Relaxed structures from a DFT study of these cases:
- B on Cu's site in Cu (Fm-3m)
- interstitial B in Cu (Fm-3m)

They can include metastable forms and reference structures, such as a clean host or a free molecule. Learned potentials proposed many of the starting structures, and made any amorphous part.

A periodic cell (1 B and 216 Cu atoms), relaxed in r2SCAN:
217
Lattice="0 10.7276 10.7276 10.7276 0 10.7276 10.7276 10.7276 0" pbc="T T T"
B 1.788 1.788 1.788
Cu 7.159 5.371 1.788
Cu 8.933 7.145 1.788
Cu 5.371 7.159 1.788
Cu 7.145 8.933 1.788
Cu 3.589 3.589 3.589
Cu 7.16 3.582 3.582
Cu 5.37 5.37 3.581
Cu 8.94 5.363 3.578
Cu 10.721 7.144 3.582
Cu 3.582 7.16 3.582
Cu 7.152 7.152 3.58
Cu 5.363 8.94 3.578
Cu 8.933 8.933 3.581
Cu 7.144 10.721 3.582
Cu 10.715 10.715 3.589
Cu 12.516 12.516 3.728
Cu 7.159 1.788 5.371
Cu 5.37 3.581 5.37
Cu 8.94 3.578 5.363
Cu 3.581 5.37 5.37
Cu 7.154 5.367 5.367
Cu 10.726 5.363 5.363
Cu 8.937 7.15 5.367
Cu 12.516 7.145 5.371
Cu 1.788 7.159 5.371
Cu 5.367 7.154 5.367
Cu 3.578 8.94 5.363
Cu 7.15 8.937 5.367
Cu 10.722 8.933 5.37
Cu 5.363 10.726 5.363
Cu 8.933 10.722 5.37
Cu 12.516 10.703 5.396
Cu 7.145 12.516 5.371
Cu 10.703 12.516 5.396
Cu 14.328 12.516 5.396
Cu 12.516 14.328 5.396
Cu 8.933 1.788 7.145
Cu 10.721 3.582 7.144
Cu 8.937 5.367 7.15
Cu 12.516 5.371 7.145
Cu 1.788 8.933 7.145
Cu 5.367 8.937 7.15
Cu 3.582 10.721 7.144
Cu 5.371 12.516 7.145
Cu 12.516 12.516 7.149
Cu 5.371 1.788 7.159
Cu 3.582 3.582 7.16
Cu 7.152 3.58 7.152
Cu 1.788 5.371 7.159
Cu 5.367 5.367 7.154
Cu 3.58 7.152 7.152
Cu 7.152 7.152 7.152
Cu 10.724 7.152 7.152
Cu 8.937 8.937 7.154
Cu 12.516 8.933 7.159
Cu 7.152 10.724 7.152
Cu 10.721 10.721 7.16
Cu 14.31 10.721 7.16
Cu 8.933 12.516 7.159
Cu 10.721 14.31 7.16
Cu 7.145 1.788 8.933
Cu 5.363 3.578 8.94
Cu 8.933 3.581 8.933
Cu 3.578 5.363 8.94
Cu 7.15 5.367 8.937
Cu 10.722 5.37 8.933
Cu 1.788 7.145 8.933
Cu 5.367 7.15 8.937
Cu 8.937 7.154 8.937
Cu 12.516 7.159 8.933
Cu 3.581 8.933 8.933
Cu 7.154 8.937 8.937
Cu 10.726 8.94 8.94
Cu 14.305 8.94 8.94
Cu 5.37 10.722 8.933
Cu 8.94 10.726 8.94
Cu 12.516 10.728 8.939
Cu 16.091 10.726 8.94
Cu 7.159 12.516 8.933
Cu 10.728 12.516 8.939
Cu 14.304 12.516 8.939
Cu 8.94 14.305 8.94
Cu 12.516 14.304 8.939
Cu 10.726 16.091 8.94
Cu 7.144 3.582 10.721
Cu 10.715 3.589 10.715
Cu 5.363 5.363 10.726
Cu 8.933 5.37 10.722
Cu 12.516 5.396 10.703
Cu 3.582 7.144 10.721
Cu 7.152 7.152 10.724
Cu 10.721 7.16 10.721
Cu 14.31 7.16 10.721
Cu 5.37 8.933 10.722
Cu 8.94 8.94 10.726
Cu 12.516 8.939 10.728
Cu 16.091 8.94 10.726
Cu 3.589 10.715 10.715
Cu 7.16 10.721 10.721
Cu 10.728 10.728 10.728
Cu 14.303 10.728 10.728
Cu 17.871 10.721 10.721
Cu 5.396 12.516 10.703
Cu 8.939 12.516 10.728
Cu 12.516 12.516 10.728
Cu 16.092 12.516 10.728
Cu 19.636 12.516 10.703
Cu 7.16 14.31 10.721
Cu 10.728 14.303 10.728
Cu 14.303 14.303 10.728
Cu 8.94 16.091 10.726
Cu 12.516 16.092 10.728
Cu 10.721 17.871 10.721
Cu 12.516 19.636 10.703
Cu 12.516 3.728 12.516
Cu 7.145 5.371 12.516
Cu 10.703 5.396 12.516
Cu 14.328 5.396 12.516
Cu 5.371 7.145 12.516
Cu 12.516 7.149 12.516
Cu 8.933 7.159 12.516
Cu 7.159 8.933 12.516
Cu 10.728 8.939 12.516
Cu 14.304 8.939 12.516
Cu 5.396 10.703 12.516
Cu 8.939 10.728 12.516
Cu 12.516 10.728 12.516
Cu 16.092 10.728 12.516
Cu 19.636 10.703 12.516
Cu 3.728 12.516 12.516
Cu 7.149 12.516 12.516
Cu 10.728 12.516 12.516
Cu 14.303 12.516 12.516
Cu 17.882 12.516 12.516
Cu 21.303 12.516 12.516
Cu 5.396 14.328 12.516
Cu 8.939 14.304 12.516
Cu 12.516 14.303 12.516
Cu 16.092 14.304 12.516
Cu 19.636 14.328 12.516
Cu 10.728 16.092 12.516
Cu 14.304 16.092 12.516
Cu 12.516 17.882 12.516
Cu 10.703 19.636 12.516
Cu 14.328 19.636 12.516
Cu 12.516 21.303 12.516
Cu 12.516 5.396 14.328
Cu 10.721 7.16 14.31
Cu 8.94 8.94 14.305
Cu 12.516 8.939 14.304
Cu 7.16 10.721 14.31
Cu 10.728 10.728 14.303
Cu 14.303 10.728 14.303
Cu 5.396 12.516 14.328
Cu 8.939 12.516 14.304
Cu 12.516 12.516 14.303
Cu 16.092 12.516 14.304
Cu 19.636 12.516 14.328
Cu 10.728 14.303 14.303
Cu 14.303 14.303 14.303
Cu 17.871 14.31 14.31
Cu 21.442 14.316 14.316
Cu 12.516 16.092 14.304
Cu 16.091 16.091 14.305
Cu 19.661 16.098 14.309
Cu 14.31 17.871 14.31
Cu 17.879 17.879 14.307
Cu 12.516 19.636 14.328
Cu 16.098 19.661 14.309
Cu 14.316 21.442 14.316
Cu 10.726 8.94 16.091
Cu 8.94 10.726 16.091
Cu 12.516 10.728 16.092
Cu 10.728 12.516 16.092
Cu 14.304 12.516 16.092
Cu 12.516 14.304 16.092
Cu 16.091 14.305 16.091
Cu 19.661 14.309 16.098
Cu 14.305 16.091 16.091
Cu 17.877 16.094 16.094
Cu 21.45 16.098 16.098
Cu 16.094 17.877 16.094
Cu 19.664 17.881 16.094
Cu 14.309 19.661 16.098
Cu 17.881 19.664 16.094
Cu 16.098 21.45 16.098
Cu 10.721 10.721 17.871
Cu 12.516 12.516 17.882
Cu 14.31 14.31 17.871
Cu 17.879 14.307 17.879
Cu 16.094 16.094 17.877
Cu 19.664 16.094 17.881
Cu 14.307 17.879 17.879
Cu 17.879 17.879 17.879
Cu 21.451 17.879 17.879
Cu 16.094 19.664 17.881
Cu 19.664 19.664 17.877
Cu 17.879 21.451 17.879
Cu 12.516 10.703 19.636
Cu 10.703 12.516 19.636
Cu 14.328 12.516 19.636
Cu 12.516 14.328 19.636
Cu 16.098 14.309 19.661
Cu 14.309 16.098 19.661
Cu 17.881 16.094 19.664
Cu 16.094 17.881 19.664
Cu 19.664 17.877 19.664
Cu 17.877 19.664 19.664
Cu 21.45 19.661 19.661
Cu 19.661 21.45 19.661
Cu 12.516 12.516 21.303
Cu 14.316 14.316 21.442
Cu 16.098 16.098 21.45
Cu 19.661 19.661 21.45
Cu 21.442 21.442 21.442
Cu 17.879 17.879 21.451

A periodic cell (1 B and 215 Cu atoms), relaxed in r2SCAN:
216
Lattice="0 10.7276 10.7276 10.7276 0 10.7276 10.7276 10.7276 0" pbc="T T T"
B 0.002 0 0
Cu 1.743 1.743 0
Cu 3.562 3.562 0
Cu 5.364 5.364 0
Cu 7.165 7.165 0
Cu 8.985 8.985 0
Cu 1.743 0 1.743
Cu 0 1.743 1.743
Cu 10.728 8.985 1.743
Cu 8.985 10.728 1.743
Cu 5.361 3.575 1.787
Cu 3.575 5.361 1.787
Cu 7.153 5.367 1.787
Cu 5.367 7.153 1.787
Cu 3.562 0 3.562
Cu 5.361 1.787 3.575
Cu 0 3.562 3.562
Cu 3.573 3.573 3.573
Cu 7.151 3.576 3.576
Cu 1.787 5.361 3.575
Cu 5.364 5.364 3.575
Cu 8.941 5.367 3.575
Cu 3.576 7.151 3.576
Cu 7.155 7.155 3.573
Cu 10.728 7.165 3.562
Cu 5.367 8.941 3.575
Cu 8.947 8.947 3.565
Cu 12.508 8.947 3.565
Cu 7.165 10.728 3.562
Cu 10.728 10.728 3.594
Cu 8.947 12.508 3.565
Cu 12.508 12.508 3.565
Cu 5.364 0 5.364
Cu 3.575 1.787 5.361
Cu 7.153 1.787 5.367
Cu 1.787 3.575 5.361
Cu 5.364 3.575 5.364
Cu 8.941 3.575 5.367
Cu 0 5.364 5.364
Cu 3.575 5.364 5.364
Cu 7.153 5.364 5.364
Cu 10.728 5.364 5.364
Cu 1.787 7.153 5.367
Cu 5.364 7.153 5.364
Cu 8.941 7.153 5.361
Cu 12.514 7.153 5.361
Cu 3.575 8.941 5.367
Cu 7.153 8.941 5.361
Cu 10.728 8.938 5.366
Cu 14.302 8.941 5.361
Cu 5.364 10.728 5.364
Cu 8.938 10.728 5.366
Cu 12.518 10.728 5.366
Cu 7.153 12.514 5.361
Cu 10.728 12.518 5.366
Cu 8.941 14.302 5.361
Cu 7.165 0 7.165
Cu 5.367 1.787 7.153
Cu 3.576 3.576 7.151
Cu 7.155 3.573 7.155
Cu 10.728 3.562 7.165
Cu 1.787 5.367 7.153
Cu 5.364 5.364 7.153
Cu 8.941 5.361 7.153
Cu 12.514 5.361 7.153
Cu 0 7.165 7.165
Cu 3.573 7.155 7.155
Cu 7.151 7.151 7.151
Cu 10.728 7.151 7.151
Cu 14.304 7.151 7.151
Cu 5.361 8.941 7.153
Cu 8.939 8.939 7.152
Cu 12.516 8.939 7.152
Cu 16.095 8.941 7.153
Cu 3.562 10.728 7.165
Cu 7.151 10.728 7.151
Cu 10.728 10.728 7.153
Cu 14.304 10.728 7.151
Cu 5.361 12.514 7.153
Cu 8.939 12.516 7.152
Cu 12.516 12.516 7.152
Cu 7.151 14.304 7.151
Cu 10.728 14.304 7.151
Cu 8.941 16.095 7.153
Cu 5.367 3.575 8.941
Cu 8.947 3.565 8.947
Cu 12.508 3.565 8.947
Cu 3.575 5.367 8.941
Cu 7.153 5.361 8.941
Cu 10.728 5.366 8.938
Cu 14.302 5.361 8.941
Cu 5.361 7.153 8.941
Cu 8.939 7.152 8.939
Cu 12.516 7.152 8.939
Cu 16.095 7.153 8.941
Cu 3.565 8.947 8.947
Cu 7.152 8.939 8.939
Cu 10.728 8.94 8.94
Cu 14.303 8.939 8.939
Cu 17.891 8.947 8.947
Cu 5.366 10.728 8.938
Cu 8.94 10.728 8.94
Cu 12.515 10.728 8.94
Cu 16.089 10.728 8.938
Cu 3.565 12.508 8.947
Cu 7.152 12.516 8.939
Cu 10.728 12.515 8.94
Cu 14.303 12.516 8.939
Cu 17.891 12.508 8.947
Cu 5.361 14.302 8.941
Cu 8.939 14.303 8.939
Cu 12.516 14.303 8.939
Cu 7.153 16.095 8.941
Cu 10.728 16.089 8.938
Cu 8.947 17.891 8.947
Cu 12.508 17.891 8.947
Cu 8.985 0 8.985
Cu 10.728 1.743 8.985
Cu 0 8.985 8.985
Cu 1.743 10.728 8.985
Cu 8.985 1.743 10.728
Cu 7.165 3.562 10.728
Cu 10.728 3.594 10.728
Cu 5.364 5.364 10.728
Cu 8.938 5.366 10.728
Cu 12.518 5.366 10.728
Cu 3.562 7.165 10.728
Cu 7.151 7.151 10.728
Cu 10.728 7.153 10.728
Cu 14.304 7.151 10.728
Cu 5.366 8.938 10.728
Cu 8.94 8.94 10.728
Cu 12.515 8.94 10.728
Cu 16.089 8.938 10.728
Cu 1.743 8.985 10.728
Cu 3.594 10.728 10.728
Cu 7.153 10.728 10.728
Cu 10.728 10.728 10.728
Cu 14.303 10.728 10.728
Cu 17.862 10.728 10.728
Cu 5.366 12.518 10.728
Cu 8.94 12.515 10.728
Cu 12.515 12.515 10.728
Cu 16.089 12.518 10.728
Cu 7.151 14.304 10.728
Cu 10.728 14.303 10.728
Cu 14.304 14.304 10.728
Cu 8.938 16.089 10.728
Cu 12.518 16.089 10.728
Cu 10.728 17.862 10.728
Cu 8.947 3.565 12.508
Cu 12.508 3.565 12.508
Cu 7.153 5.361 12.514
Cu 10.728 5.366 12.518
Cu 5.361 7.153 12.514
Cu 8.939 7.152 12.516
Cu 12.516 7.152 12.516
Cu 3.565 8.947 12.508
Cu 7.152 8.939 12.516
Cu 10.728 8.94 12.515
Cu 14.303 8.939 12.516
Cu 17.891 8.947 12.508
Cu 5.366 10.728 12.518
Cu 8.94 10.728 12.515
Cu 12.515 10.728 12.515
Cu 16.089 10.728 12.518
Cu 3.565 12.508 12.508
Cu 7.152 12.516 12.516
Cu 10.728 12.515 12.515
Cu 14.303 12.516 12.516
Cu 17.891 12.508 12.508
Cu 8.939 14.303 12.516
Cu 12.516 14.303 12.516
Cu 16.095 14.302 12.514
Cu 10.728 16.089 12.518
Cu 14.302 16.095 12.514
Cu 8.947 17.891 12.508
Cu 12.508 17.891 12.508
Cu 8.941 5.361 14.302
Cu 7.151 7.151 14.304
Cu 10.728 7.151 14.304
Cu 5.361 8.941 14.302
Cu 8.939 8.939 14.303
Cu 12.516 8.939 14.303
Cu 7.151 10.728 14.304
Cu 10.728 10.728 14.303
Cu 14.304 10.728 14.304
Cu 8.939 12.516 14.303
Cu 12.516 12.516 14.303
Cu 16.095 12.514 14.302
Cu 10.728 14.304 14.304
Cu 14.304 14.304 14.304
Cu 17.882 14.301 14.301
Cu 12.514 16.095 14.302
Cu 16.091 16.091 14.302
Cu 14.301 17.882 14.301
Cu 8.941 7.153 16.095
Cu 7.153 8.941 16.095
Cu 10.728 8.938 16.089
Cu 8.938 10.728 16.089
Cu 12.518 10.728 16.089
Cu 10.728 12.518 16.089
Cu 14.302 12.514 16.095
Cu 12.514 14.302 16.095
Cu 16.091 14.302 16.091
Cu 14.302 16.091 16.091
Cu 17.88 16.091 16.091
Cu 16.091 17.88 16.091
Cu 8.947 8.947 17.891
Cu 12.508 8.947 17.891
Cu 10.728 10.728 17.862
Cu 8.947 12.508 17.891
Cu 12.508 12.508 17.891
Cu 14.301 14.301 17.882
Cu 16.091 16.091 17.88
Cu 17.882 17.882 17.882
